Relaxed point defects in Sr2MgO2Te (P4/mmm)

Each is one defect in a periodic cell, named by the atoms that it adds and removes. Nearby atoms may have rearranged, and its site needn't be the most stable one. Unless it was free, the lattice is the bulk crystal's, which may come from another functional.

Te in place of one Sr atom (Mg8O16Sr15Te9, charge +2), relaxed in r2SCAN+rVV10:
48
Lattice="0 8.1928 -6.9232 8.1928 0 -6.9232 -8.1928 0 -6.9232" pbc="T T T"
Te -0.002 4.093 -17.268
Te -4.104 8.191 -17.27
Te -0.01 8.183 -17.35
Sr 2.047 6.229 -15.479
Sr -2.054 6.144 -15.441
O -2.039 4.048 -13.84
Mg -0.046 4.138 -13.764
Mg 4.135 4.138 -13.778
O 0.044 6.132 -13.84
O 4.044 6.132 -13.84
O -4.148 6.155 -13.842
Mg -4.056 8.149 -13.763
Mg 8.148 8.15 -13.771
O 0.231 2.047 -13.667
O 2.045 3.859 -13.667
Te 2.045 2.047 -12.681
Sr -2.12 2.047 -12.207
Sr -6.145 6.078 -12.209
Sr -2.056 6.142 -12.231
Sr 6.138 6.143 -12.231
Sr 2.049 6.21 -12.211
Te -0.014 4.109 -10.428
Te 4.099 4.104 -10.424
Te -4.088 8.177 -10.428
Te -4.102 4.097 -10.327
Te 0 8.192 -10.332
Sr -6.147 2.045 -8.84
Sr 2.046 2.045 -8.7
Sr -1.967 2.047 -8.555
Sr 6.053 2.046 -8.558
Sr 2.045 6.061 -8.554
Sr -2.055 6.142 -8.513
Mg 0.003 0.006 -6.957
O 2.044 0 -6.964
Mg 4.086 0.007 -6.953
O 0 2.047 -6.964
O 4.091 2.048 -6.964
Mg 0.004 4.087 -6.955
O 2.045 4.093 -6.965
Mg 4.087 4.088 -6.96
O -2.063 0.046 -6.917
O 6.154 0.047 -6.917
O -2.064 4.047 -6.917
O 0.045 6.155 -6.917
O -6.147 0.236 -6.742
O -4.336 2.047 -6.741
Sr 2.047 2.046 -5.461
Sr -1.986 2.05 -5.287

Te in place of one Sr atom (Mg8O16Sr15Te9, charge -2), loosely relaxed in r2SCAN+rVV10:
48
Lattice="0 8.1928 -6.9232 8.1928 0 -6.9232 -8.1928 0 -6.9232" pbc="T T T"
Te -0.108 8.085 -16.802
Sr -2.118 6.074 -15.355
Sr 2.136 6.112 -15.397
O -0.084 2.114 -14.332
O -6.082 8.109 -14.334
Mg 0.045 4.069 -13.914
O 2.06 4.19 -13.921
O -2.045 4.106 -13.802
O -4.088 6.149 -13.801
O -0.015 6.135 -13.831
O 4.121 6.141 -13.755
O -2.059 8.179 -13.829
O 2.069 8.189 -13.792
Mg -4.102 4.091 -13.723
Mg 4.053 4.054 -13.637
Sr -1.937 2.051 -12.312
Sr -6.143 6.255 -12.312
Sr 2.02 6.115 -12.249
Sr -2.03 6.164 -12.208
Sr 6.193 6.193 -12.237
Te 1.255 1.25 -11.819
Te -4.105 4.088 -10.486
Te 4.109 4.111 -10.424
Te -0.117 4.201 -10.221
Te -3.993 8.076 -10.216
Sr 2.081 2.08 -8.582
Sr 6.084 2.08 -8.589
Sr 2.08 6.083 -8.588
Sr -2.081 2.136 -8.474
Sr -6.078 2.116 -8.428
Sr -2.062 6.13 -8.433
Mg -4.126 0.046 -6.992
O -4.005 2.06 -6.997
Mg 0.01 0.01 -6.886
Mg 4.118 0.01 -6.883
O 6.186 0.02 -6.9
O -0.003 2.069 -6.87
O 4.105 2.059 -6.928
Mg 0.01 4.117 -6.883
O 2.059 4.106 -6.93
O 0.019 6.185 -6.9
O -2.051 4.12 -6.832
Sr -2.079 2.021 -5.325
Sr 2.041 2.042 -5.343
Te 0.026 0.025 -3.539
Te 4.157 0.018 -3.53
Te 0.019 4.157 -3.528
Mg 0.067 0.068 -0.228

Te in place of one Sr atom (Mg8O16Sr15Te9, charge -4), loosely relaxed in r2SCAN+rVV10:
48
Lattice="0 8.1928 -6.9232 8.1928 0 -6.9232 -8.1928 0 -6.9232" pbc="T T T"
Te -0.069 8.127 -17.305
Te 4.224 8.049 -17.071
Sr 2.001 6.248 -15.502
Sr -1.959 6.247 -15.28
O 1.979 4.234 -14.424
O -0.185 2 -14.11
O -6.203 8.013 -14.124
Mg 0.069 4.002 -13.885
Mg -4.06 4.14 -13.866
Mg 0.018 0.023 -13.778
O 4.063 6.069 -13.775
O 6.128 8.142 -13.757
Mg 4.079 8.163 -13.791
O -1.99 4.129 -13.738
O 0.017 6.145 -13.744
O -4.07 6.213 -13.732
Sr -1.987 2.067 -12.288
Sr 2.085 5.859 -12.274
Sr -6.126 6.22 -12.288
Sr -2.06 6.139 -12.167
Sr 6.086 6.088 -12.19
Te 2.421 2.372 -11.965
Te -4.122 4.077 -10.5
Te 4.049 8.185 -10.518
Te -0.14 4.22 -10.173
Te 4.302 4.307 -9.934
Sr 2.081 2.079 -8.714
Sr -1.943 2.009 -8.577
Sr 1.999 6.114 -8.554
Sr 6.109 2.007 -8.549
Sr -6.219 1.987 -8.433
Sr -2.08 6.098 -8.379
O -3.968 1.989 -7.523
Mg -4.241 3.953 -7.069
Mg -4.201 0.084 -6.962
O 2.051 0.003 -6.931
O 0.009 2.052 -6.936
O 4.128 2.053 -6.911
Mg -0.027 4.078 -6.859
O 2.051 4.133 -6.911
O -2.056 0.028 -6.816
O -2.12 4.058 -6.849
O -0.05 6.127 -6.832
Mg 0.022 0.025 -6.732
Sr 2.075 2.075 -5.417
Sr -2.335 2.084 -5.343
Te 0.005 0.004 -3.601
Te -0.01 4.054 -3.594

Te in place of one Sr atom (Mg8O16Sr15Te9, charge -1, atomic moments summing to 0.6 μB), relaxed in r2SCAN+rVV10:
48
Lattice="0 8.1928 -6.9232 8.1928 0 -6.9232 -8.1928 0 -6.9232" pbc="T T T"
Sr 2.054 6.151 -15.468
Sr -2.055 6.138 -15.407
O -0.137 2.042 -14.018
O 2.038 4.216 -14.019
O -6.152 8.056 -14.017
O -2.063 4.107 -13.862
Mg 0.021 4.058 -13.875
O -4.086 6.131 -13.861
O -0.025 6.143 -13.859
O -2.05 8.168 -13.859
Mg 0.024 0.024 -13.841
Mg -4.102 4.091 -13.764
Mg 4.056 4.057 -13.844
O 4.097 6.135 -13.824
Mg -0.009 8.184 -13.768
O 2.039 8.173 -13.817
Mg 4.095 8.179 -13.796
O 6.139 8.177 -13.827
Sr -2.011 2.056 -12.3
Sr -2.057 6.135 -12.255
Sr 2.026 6.094 -12.299
Sr 6.14 6.14 -12.278
Sr -6.138 6.182 -12.3
Te 2.039 2.039 -11.464
Te 0.019 0.019 -10.482
Te 4.06 4.061 -10.479
Te -4.124 4.07 -10.448
Te 8.155 4.116 -10.415
Te 4.116 8.156 -10.417
Te -0.12 4.204 -10.321
Te -3.989 8.072 -10.322
Sr 6.121 2.027 -8.547
Sr -2.042 2.054 -8.546
Sr -2.059 6.135 -8.465
Sr 2.028 6.123 -8.546
Sr 2.042 2.041 -8.4
Sr -6.156 2.037 -8.258
O -3.977 2.039 -7.096
Mg -4.135 0.022 -6.95
O -0.019 2.04 -6.893
O 4.099 2.042 -6.89
O -2.058 4.098 -6.901
Mg -0.013 4.095 -6.876
O 2.042 4.1 -6.891
O -0.017 6.139 -6.904
Sr -2.097 2.027 -5.376
Sr 2.038 2.039 -5.266
Te 0.007 0.007 -3.519

Te in place of one Sr atom (Mg8O16Sr15Te9, charge -3, atomic moments summing to 0.6 μB), loosely relaxed in r2SCAN+rVV10:
48
Lattice="0 8.1928 -6.9232 8.1928 0 -6.9232 -8.1928 0 -6.9232" pbc="T T T"
Te -0.051 8.146 -17.345
Sr 1.998 6.228 -15.516
Sr -1.978 6.218 -15.336
O 1.975 4.207 -14.399
O -0.125 2.018 -13.997
O -6.177 8.071 -13.996
Mg 0.045 4.036 -13.915
O 2.04 8.187 -13.856
O -2.016 4.116 -13.793
O -0.003 6.14 -13.776
O 4.061 6.081 -13.799
O -4.08 6.18 -13.791
Mg 4.078 8.165 -13.807
O 6.133 8.158 -13.761
Mg 0.023 0.026 -13.704
Sr -2.014 2.076 -12.273
Sr 2.063 5.939 -12.295
Sr -6.12 6.182 -12.272
Sr -2.066 6.129 -12.197
Sr 6.082 6.084 -12.219
Te 2.572 2.568 -11.88
Te -4.131 4.064 -10.49
Te 4.061 8.152 -10.49
Te -0.135 4.219 -10.185
Te -3.977 8.06 -10.184
Te 4.223 4.226 -9.97
Sr -1.966 2.002 -8.594
Sr 2.044 2.046 -8.639
Sr -6.211 1.986 -8.452
Sr 6.14 1.99 -8.513
Sr 1.987 6.145 -8.512
Sr -2.068 6.125 -8.402
O -3.989 1.979 -7.481
Mg -4.214 3.98 -7.104
Mg -4.16 0.049 -6.99
O -2.055 0.001 -6.851
O -0.007 2.041 -6.934
O 4.108 2.039 -6.904
O -2.113 4.062 -6.875
Mg -0.029 4.08 -6.884
O 2.037 4.11 -6.904
Mg 4.109 4.112 -6.949
Mg 0.009 0.01 -6.767
O -0.037 6.134 -6.836
Sr -2.252 2.065 -5.37
Sr 2.06 2.062 -5.385
Te 0.004 0.006 -3.585
Te -0.043 4.063 -3.566

Sr in place of one O atom (Mg8O15Sr17Te8, charge +2), relaxed in r2SCAN+rVV10:
48
Lattice="0 8.1928 -6.9232 8.1928 0 -6.9232 -8.1928 0 -6.9232" pbc="T T T"
Te 0.001 4.145 -17.338
Sr -2.094 6.33 -15.552
Sr 2.099 6.327 -15.551
Mg 0.001 4.37 -14.464
O 0.002 6.221 -14.039
O -4.07 6.131 -13.897
O 4.079 6.131 -13.888
Mg -4.054 8.173 -13.865
Mg 4.064 8.179 -13.869
O -1.796 3.803 -13.692
O 1.811 3.809 -13.713
Sr 0.007 2.186 -12.824
Sr -1.963 6.077 -12.318
Sr 1.977 6.078 -12.325
Sr -6.199 6.189 -12.306
Sr 6.203 6.19 -12.313
Sr -2.688 2.01 -11.991
Sr 2.698 2.005 -11.987
Te 0.004 0.086 -10.386
Te 0.008 8.142 -10.418
Te 3.981 8.1 -10.354
Te 0.006 4.057 -10.291
Te -4.198 4.174 -10.328
Te 4.203 4.168 -10.336
Te -3.97 8.094 -10.348
Sr -6.025 2.023 -8.588
Sr 6.032 2.02 -8.59
Sr -2.078 6.004 -8.597
Sr 2.09 6.005 -8.6
Sr -2.04 2.051 -8.488
Sr 2.049 2.053 -8.488
Mg 0.007 7.964 -7.398
O 0.005 6.086 -7.063
O -2.039 0 -6.96
Mg 0.003 0.023 -6.989
O 2.047 0 -6.961
Mg -4.056 4.097 -6.953
Mg 0.005 4.086 -6.999
O -4.026 2.046 -6.899
O 0.004 2.053 -6.932
O 4.034 2.054 -6.901
O -2.04 4.103 -6.946
O 2.048 4.103 -6.945
Mg 4.061 4.103 -6.948
O -6.292 0.233 -6.782
O 6.298 0.231 -6.8
Sr -1.927 2.049 -5.335
Sr 1.936 2.049 -5.334

Sr in place of one O atom (Mg8O15Sr17Te8, charge +4), loosely relaxed in r2SCAN+rVV10:
48
Lattice="0 8.1928 -6.9232 8.1928 0 -6.9232 -8.1928 0 -6.9232" pbc="T T T"
Te 0.008 4.111 -17.187
Sr -2.095 6.333 -15.548
Sr 2.108 6.334 -15.55
Mg 0.014 4.464 -14.375
O 0.004 6.279 -13.95
O -4.089 6.141 -13.874
O 4.096 6.141 -13.873
Mg -4.03 8.18 -13.86
Mg 4.052 8.185 -13.861
O -1.719 3.741 -13.751
O 1.759 3.757 -13.758
Sr 0.006 2.086 -12.877
Sr -1.955 6.119 -12.303
Sr 1.976 6.125 -12.3
Sr -6.222 6.158 -12.295
Sr 6.219 6.157 -12.295
Sr -2.666 2.043 -11.989
Sr 2.684 2.035 -11.982
Te 0.002 0.074 -10.394
Te 0.009 4.032 -10.375
Te -4.198 4.201 -10.361
Te 4.192 4.179 -10.362
Te -3.976 8.083 -10.373
Te 3.986 8.08 -10.369
Te -0.002 8.19 -10.248
Sr -5.934 2.037 -8.629
Sr 5.944 2.047 -8.633
Sr -2.093 5.968 -8.617
Sr 2.095 5.971 -8.617
Sr -2.033 2.048 -8.512
Sr 2.039 2.049 -8.512
Mg -0.002 7.84 -7.405
Mg 0.007 0.053 -7.04
Mg 0.001 4.049 -7.038
O 0.005 6.017 -7.016
O -2.033 0.012 -6.944
O 2.049 0.013 -6.945
O -4.036 2.043 -6.922
O 0.004 2.05 -6.923
O 4.046 2.056 -6.926
Mg -4.037 4.101 -6.947
O -2.038 4.084 -6.94
O 2.037 4.085 -6.94
Mg 4.027 4.106 -6.947
O -6.433 0.337 -6.82
O 6.42 0.324 -6.835
Sr -1.924 2.049 -5.334
Sr 1.934 2.047 -5.335

Sr in place of one O atom (Mg8O15Sr17Te8, charge +3, atomic moments summing to 0.3 μB), loosely relaxed in r2SCAN+rVV10:
48
Lattice="0 8.1928 -6.9232 8.1928 0 -6.9232 -8.1928 0 -6.9232" pbc="T T T"
Te 0.005 4.145 -17.288
Sr -2.085 6.327 -15.552
Sr 2.095 6.325 -15.55
Mg 0.008 4.384 -14.406
O 0.002 6.236 -14.005
O -4.087 6.141 -13.892
O 4.095 6.141 -13.886
Mg -4.05 8.182 -13.875
Mg 4.068 8.186 -13.878
O -1.794 3.805 -13.698
O 1.824 3.818 -13.721
Sr 0.006 2.088 -12.826
Sr -1.96 6.093 -12.319
Sr 1.979 6.096 -12.321
Sr -6.217 6.19 -12.316
Sr 6.218 6.187 -12.318
Sr -2.696 2.044 -11.983
Sr 2.705 2.032 -11.982
Te 0.003 0.065 -10.351
Te -4.208 4.174 -10.35
Te 4.211 4.174 -10.351
Te -3.967 8.103 -10.352
Te 0.004 8.144 -10.357
Te 3.98 8.106 -10.354
Te 0.006 4.043 -10.325
Sr -6.025 2.043 -8.587
Sr 6.034 2.043 -8.586
Sr -2.083 5.975 -8.619
Sr 2.089 5.973 -8.62
Sr -2.034 2.049 -8.495
Sr 2.041 2.048 -8.495
Mg 0.001 7.919 -7.443
O 0.006 6.059 -7.068
Mg 0.005 0.031 -7.015
Mg -4.056 4.1 -6.957
Mg 0.003 4.068 -7.015
Mg 4.053 4.105 -6.955
O -2.039 0.003 -6.948
O 2.051 0.004 -6.949
O -4.026 2.044 -6.905
O 0.004 2.049 -6.923
O 4.034 2.055 -6.906
O -2.042 4.093 -6.945
O 2.046 4.094 -6.944
O -6.359 0.274 -6.781
O 6.35 0.263 -6.799
Sr -1.918 2.049 -5.338
Sr 1.926 2.047 -5.338

Sr in place of one Te atom (Mg8O16Sr17Te7, charge +2), relaxed in r2SCAN+rVV10:
48
Lattice="0 8.1928 -6.9232 8.1928 0 -6.9232 -8.1928 0 -6.9232" pbc="T T T"
Te 0.01 4.404 -17.318
Te -3.783 8.192 -17.314
Sr 0.002 8.19 -17.317
Te 3.788 8.184 -17.32
Sr -2.108 6.082 -15.323
Sr 2.115 6.077 -15.324
O 0.003 2.063 -13.951
O -6.124 8.188 -13.951
O 6.128 8.189 -13.953
O -2.055 4.092 -13.856
Mg 0.002 4.093 -13.854
O 2.059 4.093 -13.851
O -4.098 6.132 -13.855
O 4.098 6.132 -13.85
Mg -4.094 8.189 -13.852
Mg 4.099 8.189 -13.851
O 0.002 6.122 -13.756
O -2.064 8.19 -13.755
Mg 0.003 8.188 -13.782
O 2.07 8.19 -13.753
Sr -2.108 2.109 -12.383
Sr 2.109 2.105 -12.381
Sr -6.082 6.078 -12.378
Sr 6.09 6.08 -12.384
Sr -2.051 6.135 -12.228
Sr 2.055 6.136 -12.225
Te 0.002 3.779 -10.387
Te -4.098 4.094 -10.394
Te 4.098 4.091 -10.393
Te 0.003 8.19 -10.392
Sr -6.137 2.049 -8.557
Sr 6.143 2.048 -8.558
Sr -2.051 6.135 -8.555
Sr 2.053 6.137 -8.563
Sr -2.108 2.106 -8.401
Sr 2.107 2.105 -8.402
O 0.004 6.122 -7.027
Mg 0.002 8.189 -7.001
O -4.094 2.053 -6.927
O 4.098 2.053 -6.933
Mg -4.094 4.093 -6.923
O -2.056 4.091 -6.928
Mg 0.002 4.092 -6.932
O 2.06 4.094 -6.931
Mg 4.098 4.093 -6.938
O 0.003 2.062 -6.833
Sr -2.049 2.048 -5.3
Sr 2.057 2.051 -5.301

Sr in place of one Te atom (Mg8O16Sr17Te7, charge +4), relaxed in r2SCAN+rVV10:
48
Lattice="0 8.1928 -6.9232 8.1928 0 -6.9232 -8.1928 0 -6.9232" pbc="T T T"
Sr 0.006 8.186 -18.067
Te 0 4.481 -17.333
Te -3.71 8.19 -17.331
Te 3.712 8.192 -17.331
Sr -2.076 6.117 -15.327
Sr 2.081 6.11 -15.321
O -2.054 4.104 -13.888
O 2.056 4.102 -13.882
O -4.087 6.137 -13.887
O 4.09 6.138 -13.882
O 0.002 2.013 -13.795
Mg 0 4.089 -13.82
O 0 6.148 -13.758
O 6.178 8.191 -13.796
Mg 0.001 8.192 -13.592
Sr -2.211 2.211 -12.374
Sr 2.21 2.21 -12.367
Sr -5.978 5.978 -12.371
Sr 5.983 5.983 -12.368
Sr -2.079 6.111 -12.221
Sr 2.082 6.112 -12.225
Te 0.003 3.711 -10.408
Te -4.096 4.096 -10.319
Te 4.097 4.096 -10.319
Sr -6.117 2.073 -8.544
Sr 6.12 2.072 -8.541
Sr -2.073 6.117 -8.545
Sr 2.073 6.119 -8.542
Sr -2.077 2.079 -8.403
Sr 2.074 2.078 -8.402
Mg -4.095 4.095 -7.066
Mg 4.098 4.095 -7.072
O -4.088 2.053 -6.959
O 4.088 2.054 -6.965
O -2.054 4.089 -6.958
O 2.056 4.088 -6.963
O -6.178 -0.001 -6.867
Mg -4.101 -0.001 -6.897
Mg 4.102 0 -6.899
Mg 0.001 4.102 -6.894
O 0.001 6.179 -6.866
O -2.041 -0.001 -6.839
O 2.043 0 -6.84
O 0.001 2.042 -6.835
Sr -2.08 2.081 -5.3
Sr 2.082 2.079 -5.297
Te 0.001 0 -3.42
Mg 0 0 -0.326

Sr in place of one Te atom (Mg8O16Sr17Te7, charge +3, atomic moments summing to 0.3 μB), relaxed in r2SCAN+rVV10:
48
Lattice="0 8.1928 -6.9232 8.1928 0 -6.9232 -8.1928 0 -6.9232" pbc="T T T"
Te -0.002 4.474 -17.316
Te -3.713 8.188 -17.317
Sr 0.001 8.189 -17.316
Te 3.717 8.19 -17.315
Sr -2.114 6.073 -15.315
Sr 2.124 6.067 -15.309
O 0.002 2.052 -13.934
O -2.055 4.093 -13.857
Mg 0.002 4.093 -13.853
O -4.093 6.132 -13.857
O 4.1 6.132 -13.85
O -6.135 8.189 -13.934
Mg -4.094 8.189 -13.853
Mg 4.099 8.189 -13.852
O 6.139 8.188 -13.935
O 2.059 4.092 -13.85
O 0.002 6.134 -13.773
O -2.053 8.189 -13.773
O 2.058 8.189 -13.772
Mg 0.003 8.189 -13.692
Sr -2.119 2.118 -12.395
Sr 2.119 2.114 -12.394
Sr -6.069 6.068 -12.398
Sr 6.079 6.071 -12.394
Sr -2.061 6.125 -12.221
Sr 2.068 6.125 -12.222
Te 0 3.713 -10.391
Te -4.094 4.091 -10.392
Te 4.1 4.092 -10.39
Te 0.003 8.189 -10.394
Sr -6.126 2.06 -8.562
Sr 6.13 2.06 -8.561
Sr -2.062 6.124 -8.564
Sr 2.066 6.125 -8.561
Sr -2.119 2.117 -8.388
Sr 2.119 2.113 -8.388
Mg 0.002 8.189 -7.092
O 0.002 6.133 -7.011
O -4.094 2.053 -6.927
O 4.099 2.053 -6.933
Mg -4.094 4.093 -6.923
O -2.055 4.093 -6.928
Mg 0.002 4.092 -6.93
O 2.059 4.092 -6.933
Mg 4.098 4.093 -6.936
O 0.002 2.052 -6.849
Sr -2.061 2.06 -5.299
Sr 2.068 2.06 -5.298

Mg in place of one O atom (Mg9O15Sr16Te8, charge +2), loosely relaxed in r2SCAN+rVV10:
48
Lattice="0 8.1928 -6.9232 8.1928 0 -6.9232 -8.1928 0 -6.9232" pbc="T T T"
Te 0.001 4.233 -17.419
Sr -2.083 6.154 -15.417
Sr 2.079 6.152 -15.416
O -0.003 6.119 -13.866
O -2.076 4.009 -13.816
O 2.074 4.011 -13.822
Mg -0.003 4.148 -13.843
O -4.096 6.144 -13.794
O 4.095 6.144 -13.793
O -2.019 8.166 -13.823
Mg -0.001 8.16 -13.824
O 2.018 8.165 -13.824
Mg -4.162 4.132 -13.672
Mg 4.164 4.131 -13.67
Mg -4.029 8.156 -13.674
Mg 4.026 8.157 -13.672
Sr -6.156 6.193 -12.252
Sr 6.155 6.194 -12.253
Sr -2.134 2.047 -12.174
Sr 2.134 2.047 -12.173
Sr -2.035 6.104 -12.248
Sr 2.034 6.102 -12.248
Te -0.001 8.073 -10.467
Te -0.003 0.011 -10.428
Te -4.084 4.133 -10.429
Te 0 4.088 -10.429
Te 4.085 4.133 -10.428
Te -4.114 8.154 -10.427
Te 4.112 8.153 -10.429
Sr -5.554 2.047 -8.459
Sr -1.962 2.049 -8.478
Sr 1.962 2.049 -8.477
Sr 5.552 2.041 -8.46
Sr -2.084 6.131 -8.495
Sr 2.083 6.13 -8.496
O -6.118 0.086 -6.897
O 6.118 0.086 -6.903
O 0 2.049 -6.907
O -2.02 4.124 -6.902
Mg 0 4.131 -6.898
O 2.02 4.123 -6.9
O 0.001 6.172 -6.949
Mg 0.002 8.143 -6.941
O -3.968 2.046 -6.795
O 3.968 2.047 -6.795
Sr -1.997 2.048 -5.303
Sr 1.996 2.047 -5.304
Mg -0.001 2.063 -2.077

Mg in place of one O atom (Mg9O15Sr16Te8, charge +4), loosely relaxed in r2SCAN+rVV10:
48
Lattice="0 8.1928 -6.9232 8.1928 0 -6.9232 -8.1928 0 -6.9232" pbc="T T T"
Te -0.032 8.145 -17.443
Sr -2.2 6.363 -15.575
Sr 2.096 6.4 -15.609
Mg -0.052 4.571 -14.769
O -0.009 6.305 -14.083
O -1.761 3.996 -13.859
O -4.018 6.049 -13.872
O 4.074 6.134 -13.873
O 1.491 3.762 -13.783
O -6.059 8.106 -13.765
Mg -4.072 8.13 -13.793
O -0.64 1.42 -13.653
Mg 3.824 8.126 -13.733
Mg -7.963 7.953 -13.496
Mg -0.168 3.115 -12.919
Sr 1.858 6.026 -12.323
Sr -1.988 6.098 -12.348
Sr 6.07 5.871 -12.193
Sr -5.98 5.966 -12.237
Sr 2.373 1.869 -12.07
Sr -2.444 1.919 -11.968
Te 3.94 8.041 -10.537
Te -0.036 3.985 -10.356
Te -3.988 8.105 -10.352
Te -0.019 8.108 -10.417
Te 4.072 4.049 -10.31
Te -4.193 4.03 -10.229
Sr 6.135 1.988 -8.593
Sr -2.018 5.97 -8.633
Sr -6.17 1.859 -8.509
Sr -2.072 2.009 -8.494
Sr 2.001 2.028 -8.517
Sr 2.026 6.085 -8.533
Mg -4.072 4.044 -7.071
Mg 4.151 4.02 -7.067
O -2.092 0.015 -6.969
O 1.943 0.029 -6.973
Mg -0.057 0.058 -6.956
O 4.216 1.898 -6.912
O -4.158 2.035 -6.921
O -0.036 2.057 -6.931
O -2.077 4.044 -6.945
O 2.074 4.039 -6.937
Mg -0.016 4.056 -6.931
O -0.135 6.092 -6.92
Sr -2.048 2.007 -5.331
Sr 1.944 2.022 -5.315
Te 0 4.047 -3.552

Mg in place of one O atom (Mg9O15Sr16Te8, charge +3, atomic moments summing to 0.3 μB), loosely relaxed in r2SCAN+rVV10:
48
Lattice="0 8.1928 -6.9232 8.1928 0 -6.9232 -8.1928 0 -6.9232" pbc="T T T"
Te -0.05 8.119 -17.409
Sr -2.221 6.344 -15.571
Sr 2.129 6.356 -15.585
Mg -0.039 4.585 -14.83
O -0.027 6.309 -14.095
O -4.02 6.027 -13.873
O 3.988 6.059 -13.874
O 1.598 3.93 -13.825
O -1.713 4.003 -13.845
O -6.097 8.028 -13.765
Mg -4.108 8.109 -13.833
Mg 3.947 8.12 -13.814
O -0.233 1.631 -13.699
Mg -8.055 7.954 -13.58
Mg -0.063 3.322 -12.867
Sr -2.008 6.115 -12.343
Sr 1.911 6.09 -12.328
Sr 6.014 5.905 -12.234
Sr -6.04 5.962 -12.248
Sr -2.336 1.847 -12.063
Sr 2.269 1.774 -12.096
Te -3.987 8.101 -10.353
Te -0.051 8.099 -10.408
Te 3.937 8.088 -10.423
Te -4.171 4.007 -10.304
Te -0.034 3.994 -10.309
Te 4.059 4.021 -10.326
Sr -2.08 5.982 -8.57
Sr -6.258 1.855 -8.452
Sr -2.121 2.011 -8.496
Sr 2.018 2.029 -8.506
Sr 6.183 1.956 -8.52
Sr 2.011 6.058 -8.524
O -2.112 0.01 -6.967
O 2.002 0.023 -6.961
Mg -0.048 0.058 -6.983
Mg -4.184 4.01 -7.009
Mg 4.129 4.013 -7.016
O -4.22 1.998 -6.908
O -0.044 2.042 -6.935
O 4.208 1.964 -6.912
O -2.132 4.018 -6.939
Mg -0.04 4.033 -6.919
O 2.056 4.027 -6.931
O -0.124 6.047 -6.92
Sr -2.083 1.988 -5.337
Sr 1.978 1.999 -5.319
Te -0.024 4.024 -3.556

Mg in place of one Te atom (Mg9O16Sr16Te7, charge +2), relaxed in r2SCAN+rVV10:
48
Lattice="0 8.1928 -6.9232 8.1928 0 -6.9232 -8.1928 0 -6.9232" pbc="T T T"
Te 0 4.292 -17.319
Te -3.896 8.187 -17.317
Mg 0.001 8.189 -17.315
Te 3.902 8.188 -17.316
Sr -2.091 6.096 -15.373
Sr 2.098 6.09 -15.371
O 0.004 2.041 -13.881
O -2.052 4.093 -13.858
Mg 0.002 4.092 -13.854
O -4.095 6.136 -13.857
O -6.146 8.189 -13.878
Mg -4.095 8.189 -13.852
O 6.15 8.188 -13.881
O 2.055 4.094 -13.849
O 0.002 6.143 -13.827
O 4.098 6.136 -13.85
O -2.043 8.187 -13.826
O 2.048 8.189 -13.828
Mg 4.099 8.189 -13.85
Mg 0.003 8.189 -13.723
Sr -2.09 2.095 -12.338
Sr 2.093 2.09 -12.334
Sr -6.096 6.091 -12.337
Sr 6.106 6.097 -12.334
Sr -2.063 6.123 -12.24
Sr 2.066 6.129 -12.236
Te 0.006 3.896 -10.387
Te -4.094 4.092 -10.392
Te 4.097 4.1 -10.388
Te 0.005 8.186 -10.395
Sr -6.126 2.058 -8.544
Sr 6.131 2.058 -8.543
Sr -2.064 6.123 -8.543
Sr 2.067 6.129 -8.547
Sr -2.094 2.093 -8.446
Sr 2.095 2.091 -8.448
Mg 0.002 8.189 -7.06
O 0.003 6.143 -6.957
O -4.095 2.05 -6.927
O 0.003 2.04 -6.905
O 4.1 2.05 -6.932
Mg -4.094 4.093 -6.922
O -2.052 4.092 -6.924
Mg 0.002 4.092 -6.932
O 2.055 4.093 -6.934
Mg 4.098 4.093 -6.938
Sr -2.062 2.057 -5.316
Sr 2.068 2.059 -5.318

Mg in place of one Te atom (Mg9O16Sr16Te7, charge +1, atomic moments summing to 0.2 μB), relaxed in r2SCAN+rVV10:
48
Lattice="0 8.1928 -6.9232 8.1928 0 -6.9232 -8.1928 0 -6.9232" pbc="T T T"
Te -0.001 4.284 -17.316
Te -3.904 8.189 -17.314
Mg 0.002 8.189 -17.315
Sr -2.069 6.117 -15.373
Sr 2.078 6.113 -15.371
O 0.002 2.058 -13.919
O -2.051 4.092 -13.857
Mg 0.002 4.093 -13.854
O -4.094 6.135 -13.856
O -6.13 8.19 -13.917
Mg -4.094 8.189 -13.854
Mg 4.099 8.189 -13.853
O 6.133 8.188 -13.919
O 2.056 4.093 -13.849
O 0.002 6.127 -13.787
O 4.098 6.136 -13.849
O -2.059 8.189 -13.789
Mg 0.003 8.189 -13.838
O 2.064 8.19 -13.788
Sr -2.073 2.072 -12.334
Sr 2.074 2.068 -12.333
Sr -6.116 6.113 -12.335
Sr 6.125 6.117 -12.334
Sr -2.05 6.137 -12.242
Sr 2.054 6.139 -12.241
Te 3.909 0 -10.393
Te 0.003 3.901 -10.389
Te -4.093 4.09 -10.394
Te 4.1 4.091 -10.393
Te 0.002 8.191 -10.393
Sr -6.138 2.048 -8.542
Sr 6.143 2.047 -8.543
Sr -2.073 2.071 -8.45
Sr -2.051 6.136 -8.541
Sr 2.053 6.138 -8.542
Sr 2.074 2.068 -8.449
O 0.002 6.127 -6.995
O -4.094 2.049 -6.927
O 4.1 2.049 -6.933
O 0.003 2.058 -6.865
Mg -4.094 4.093 -6.924
O -2.051 4.092 -6.927
Mg 0.002 4.093 -6.931
O 2.056 4.092 -6.933
Mg 4.099 4.093 -6.935
Mg 0.002 8.189 -6.946
Sr -2.048 2.047 -5.317
Sr 2.056 2.048 -5.318
